Relaxed structures: P63/mmc MoS2(0001) on R-3c Al2O3(0001)

9 cells of MoS2(0001) on 4 of Al2O3(0001), with [2-1-10] along [1-210]; the film is strained by −0.3% and −0.3% in the plane and +0.7% along its normal. The learned potential PET-MAD placed the film on the substrate, for up to three pairs of terminations. DFT then relaxed up to 6 Å on each side of the interface, with the rest of the substrate held and the rest of the film rigid, and the same atoms of each slab alone.

The interface (64 Al, 36 Mo, 96 O and 72 S atoms), relaxed in r2SCAN+rVV10:
268
Lattice="9.4981 0 0 -4.7491 8.2256 0 0 0 53.76" pbc="T T F"
Al 0.001 2.742 6.908
Al 4.75 2.742 6.908
Al -2.374 6.855 6.908
Al 2.375 6.855 6.908
O 3.249 0.062 7.101
O 7.998 0.062 7.101
O 0.804 1.268 7.101
O 5.553 1.268 7.101
O 3.071 2.781 7.101
O 7.82 2.781 7.101
O 0.875 4.175 7.101
O 5.624 4.175 7.101
O -1.571 5.381 7.101
O 3.178 5.381 7.101
O 0.697 6.894 7.101
O 5.446 6.894 7.101
Al 2.375 1.37 7.984
Al 7.124 1.37 7.984
Al 0 5.483 7.984
Al 4.749 5.483 7.984
Al 0 0 8.247
Al 4.749 0 8.247
Al -2.374 4.112 8.247
Al 2.375 4.112 8.247
O 1.637 0.089 9.248
O 6.386 0.089 9.248
O 3.853 1.371 9.249
O 8.602 1.371 9.249
O 1.634 2.649 9.247
O 6.383 2.649 9.247
O -0.737 4.202 9.248
O 4.012 4.202 9.248
O 1.478 5.484 9.249
O 6.227 5.484 9.249
O -0.74 6.762 9.247
O 4.009 6.762 9.247
Al 0 2.741 10.123
Al 4.749 2.741 10.123
Al -2.375 6.854 10.123
Al 2.375 6.854 10.123
Al 2.374 1.371 10.579
Al 7.123 1.371 10.579
Al 0 5.484 10.579
Al 4.749 5.484 10.579
O 0.727 1.482 11.425
O 5.476 1.482 11.425
O -1.454 2.742 11.425
O 3.295 2.742 11.425
O 0.727 4.001 11.425
O 5.476 4.001 11.425
O -1.647 5.595 11.425
O 3.102 5.595 11.425
O -3.829 6.855 11.425
O 0.92 6.855 11.425
O -1.647 8.114 11.425
O 3.102 8.114 11.425
Al 0 0 12.263
Al 4.749 0 12.263
Al -2.375 4.113 12.263
Al 2.375 4.113 12.263
Al 0 2.742 12.746
Al 4.749 2.742 12.746
Al -2.375 6.855 12.746
Al 2.374 6.855 12.746
O 1.454 0 13.584
O 6.203 0 13.584
O -0.727 1.26 13.584
O 4.022 1.26 13.584
O 1.647 2.853 13.584
O 6.396 2.853 13.584
O -0.92 4.113 13.584
O 3.829 4.113 13.584
O -3.102 5.372 13.584
O 1.647 5.372 13.584
O -0.727 6.966 13.584
O 4.022 6.966 13.584
Al 2.374 1.371 14.422
Al 7.124 1.371 14.422
Al 0 5.484 14.422
Al 4.749 5.484 14.422
Al 0 0 14.904
Al 4.749 0 14.904
Al -2.375 4.113 14.904
Al 2.375 4.113 14.904
O 3.102 0.111 15.742
O 7.851 0.111 15.742
O 0.92 1.371 15.742
O 5.669 1.371 15.742
O 3.102 2.631 15.742
O 7.851 2.631 15.742
O 0.727 4.224 15.742
O 5.476 4.224 15.742
O -1.454 5.484 15.742
O 3.295 5.484 15.742
O 0.727 6.743 15.742
O 5.476 6.743 15.742
Al 0 2.742 16.581
Al 4.749 2.742 16.581
Al -2.375 6.855 16.581
Al 2.374 6.855 16.581
Al 2.374 1.371 17.063
Al 7.124 1.371 17.063
Al 0 5.484 17.063
Al 4.749 5.484 17.063
O -0.727 1.482 17.901
O 4.022 1.482 17.901
O 1.454 2.742 17.901
O 6.203 2.742 17.901
O -0.727 4.001 17.901
O 4.022 4.001 17.901
O -3.102 5.595 17.901
O 1.647 5.595 17.901
O -0.92 6.855 17.901
O 3.829 6.855 17.901
O -3.102 8.114 17.901
O 1.647 8.114 17.901
Al 0 0 18.737
Al -2.362 4.11 18.756
Al 2.37 4.126 18.755
Al -0.009 8.215 18.755
Al 0.004 2.743 19.218
Al 4.75 2.741 19.161
Al -2.374 6.851 19.219
Al 2.373 6.856 19.218
O 3.278 0 20.064
O 8.02 0.005 20.069
O 0.75 1.278 20.066
O 5.475 1.314 20.118
O -1.635 2.84 20.068
O 3.153 2.828 20.117
O 0.915 4.116 20.085
O 5.618 4.084 20.117
O -1.635 5.373 20.08
O 3.114 5.386 20.064
O 5.48 6.94 20.061
O 0.727 6.959 20.082
Al 2.369 1.357 21.085
Al 7.141 1.37 21.084
Al 0.001 5.485 21.096
Al 4.745 5.5 21.086
Al 0.004 0 21.315
Al -2.341 4.116 21.364
Al 2.358 4.142 21.365
Al -0.016 8.194 21.366
Al 4.75 2.742 22.011
O 1.559 0.116 22.218
O 6.315 0.094 22.231
O 3.873 1.296 22.216
O 8.623 1.289 22.216
O 1.675 2.711 22.23
O 6.439 2.704 22.214
O -0.76 4.176 22.231
O 3.94 4.225 22.214
O 6.262 5.421 22.234
O 1.512 5.475 22.237
O -0.751 6.796 22.238
O 4.069 6.824 22.214
Al 0.012 2.693 22.556
Al -2.421 6.87 22.572
Al 2.41 6.886 22.559
S 0.04 1.847 25.137
S 4.79 4.523 25.149
S -3.091 7.262 25.136
S 3.161 7.271 25.138
S 3.22 1.818 25.15
S 6.35 1.811 25.15
S -1.553 4.547 25.175
S 1.622 4.539 25.174
S 0.043 7.291 25.174
Mo 1.633 0.897 26.679
Mo 4.787 0.892 26.726
Mo 7.941 0.897 26.681
Mo 0.037 3.644 26.73
Mo 3.207 3.63 26.726
Mo 6.367 3.63 26.727
Mo -1.533 6.367 26.729
Mo 1.61 6.366 26.731
Mo 4.786 6.359 26.677
S 0.038 1.791 28.245
S -3.141 7.293 28.242
S 3.216 7.293 28.244
S 3.191 1.796 28.273
S 6.381 1.796 28.274
S -1.548 4.545 28.293
S 1.623 4.542 28.293
S 4.787 4.561 28.272
S 0.038 7.29 28.293
S 1.632 0.883 31.381
S 4.798 0.883 31.381
S 7.964 0.883 31.381
S 0.049 3.625 31.381
S 3.215 3.625 31.381
S 6.381 3.625 31.381
S -1.534 6.367 31.381
S 1.632 6.367 31.381
S 4.798 6.367 31.381
Mo 0.049 1.797 32.939
Mo 3.215 1.797 32.939
Mo 6.381 1.797 32.939
Mo -1.534 4.539 32.939
Mo 1.632 4.539 32.939
Mo 4.798 4.539 32.939
Mo -3.117 7.28 32.939
Mo 0.049 7.28 32.939
Mo 3.215 7.28 32.939
S 1.632 0.883 34.498
S 4.798 0.883 34.498
S 7.964 0.883 34.498
S 0.049 3.625 34.498
S 3.215 3.625 34.498
S 6.381 3.625 34.498
S -1.534 6.367 34.498
S 1.632 6.367 34.498
S 4.798 6.367 34.498
S 0.048 1.796 37.626
S 3.214 1.796 37.626
S 6.38 1.796 37.626
S -1.535 4.538 37.626
S 1.631 4.538 37.626
S 4.797 4.538 37.626
S -3.118 7.28 37.626
S 0.048 7.28 37.626
S 3.214 7.28 37.626
Mo 1.631 0.882 39.185
Mo 4.797 0.882 39.185
Mo 7.963 0.882 39.185
Mo 0.047 3.624 39.185
Mo 3.214 3.624 39.185
Mo 6.38 3.624 39.185
Mo -1.536 6.366 39.185
Mo 1.631 6.366 39.185
Mo 4.797 6.366 39.185
S 0.048 1.796 40.743
S 3.214 1.796 40.743
S 6.38 1.796 40.743
S -1.535 4.538 40.743
S 1.631 4.538 40.743
S 4.797 4.538 40.743
S -3.118 7.28 40.743
S 0.048 7.28 40.743
S 3.214 7.28 40.743
S 1.628 0.884 43.793
S 4.794 0.884 43.793
S 7.96 0.884 43.793
S 0.045 3.626 43.793
S 3.211 3.626 43.793
S 6.377 3.626 43.793
S -1.538 6.368 43.793
S 1.628 6.368 43.793
S 4.794 6.368 43.793
Mo 0.044 1.796 45.351
Mo 3.21 1.796 45.351
Mo 6.377 1.796 45.351
Mo -1.539 4.538 45.351
Mo 1.627 4.538 45.351
Mo 4.793 4.538 45.351
Mo -3.122 7.28 45.351
Mo 0.044 7.28 45.351
Mo 3.21 7.28 45.351
S 1.628 0.883 46.909
S 4.795 0.883 46.909
S 7.961 0.883 46.909
S 0.045 3.625 46.909
S 3.212 3.625 46.909
S 6.378 3.625 46.909
S -1.538 6.367 46.909
S 1.628 6.367 46.909
S 4.794 6.367 46.909

The strained slab of P63/mmc MoS2(0001) alone (36 Mo and 72 S atoms), relaxed in r2SCAN+rVV10:
108
Lattice="9.4981 0 0 -4.7491 8.2256 0 0 0 35.84" pbc="T T F"
S 0.056 1.788 7.073
S 3.223 1.789 7.074
S 6.389 1.789 7.074
S -1.526 4.531 7.074
S 1.64 4.532 7.074
S 4.806 4.531 7.074
S -3.109 7.273 7.074
S 0.057 7.272 7.074
S 3.223 7.273 7.074
Mo 1.639 0.874 8.631
Mo 4.805 0.874 8.632
Mo 7.971 0.874 8.631
Mo 0.056 3.616 8.631
Mo 3.222 3.616 8.631
Mo 6.388 3.616 8.631
Mo -1.527 6.358 8.631
Mo 1.639 6.358 8.631
Mo 4.805 6.358 8.631
S 0.056 1.789 10.188
S 3.222 1.79 10.189
S 6.389 1.789 10.189
S -1.527 4.532 10.188
S 1.639 4.531 10.189
S 4.805 4.531 10.189
S -3.11 7.273 10.188
S 0.057 7.273 10.189
S 3.223 7.273 10.188
S 1.638 0.873 13.239
S 4.804 0.873 13.239
S 7.97 0.873 13.239
S 0.055 3.615 13.239
S 3.221 3.615 13.239
S 6.387 3.615 13.239
S -1.528 6.357 13.239
S 1.638 6.357 13.239
S 4.804 6.357 13.239
Mo 0.055 1.787 14.797
Mo 3.221 1.787 14.797
Mo 6.387 1.787 14.797
Mo -1.528 4.529 14.797
Mo 1.638 4.529 14.797
Mo 4.804 4.529 14.797
Mo -3.111 7.271 14.797
Mo 0.055 7.271 14.797
Mo 3.221 7.271 14.797
S 1.638 0.873 16.356
S 4.804 0.873 16.356
S 7.971 0.873 16.356
S 0.055 3.615 16.356
S 3.221 3.615 16.356
S 6.387 3.615 16.356
S -1.528 6.357 16.356
S 1.638 6.357 16.356
S 4.804 6.357 16.356
S 0.054 1.786 19.484
S 3.22 1.786 19.484
S 6.386 1.786 19.484
S -1.529 4.528 19.484
S 1.637 4.528 19.484
S 4.803 4.528 19.484
S -3.112 7.27 19.484
S 0.054 7.27 19.484
S 3.22 7.27 19.484
Mo 1.637 0.872 21.043
Mo 4.803 0.872 21.043
Mo 7.969 0.872 21.043
Mo 0.054 3.614 21.043
Mo 3.22 3.614 21.043
Mo 6.386 3.614 21.043
Mo -1.529 6.356 21.043
Mo 1.637 6.356 21.043
Mo 4.803 6.356 21.043
S 0.054 1.786 22.601
S 3.22 1.786 22.601
S 6.386 1.786 22.601
S -1.529 4.528 22.601
S 1.637 4.528 22.601
S 4.803 4.528 22.601
S -3.112 7.27 22.601
S 0.054 7.27 22.601
S 3.22 7.27 22.601
S 1.634 0.874 25.651
S 4.8 0.874 25.651
S 7.966 0.874 25.651
S 0.051 3.616 25.651
S 3.217 3.616 25.651
S 6.383 3.616 25.651
S -1.532 6.358 25.651
S 1.634 6.358 25.651
S 4.8 6.358 25.651
Mo 0.051 1.787 27.209
Mo 3.217 1.787 27.209
Mo 6.383 1.787 27.209
Mo -1.532 4.529 27.209
Mo 1.634 4.529 27.209
Mo 4.8 4.529 27.209
Mo -3.115 7.27 27.209
Mo 0.051 7.27 27.209
Mo 3.217 7.27 27.209
S 1.635 0.874 28.767
S 4.801 0.874 28.767
S 7.967 0.874 28.767
S 0.052 3.616 28.767
S 3.218 3.616 28.767
S 6.384 3.616 28.767
S -1.531 6.357 28.767
S 1.635 6.357 28.767
S 4.801 6.357 28.767
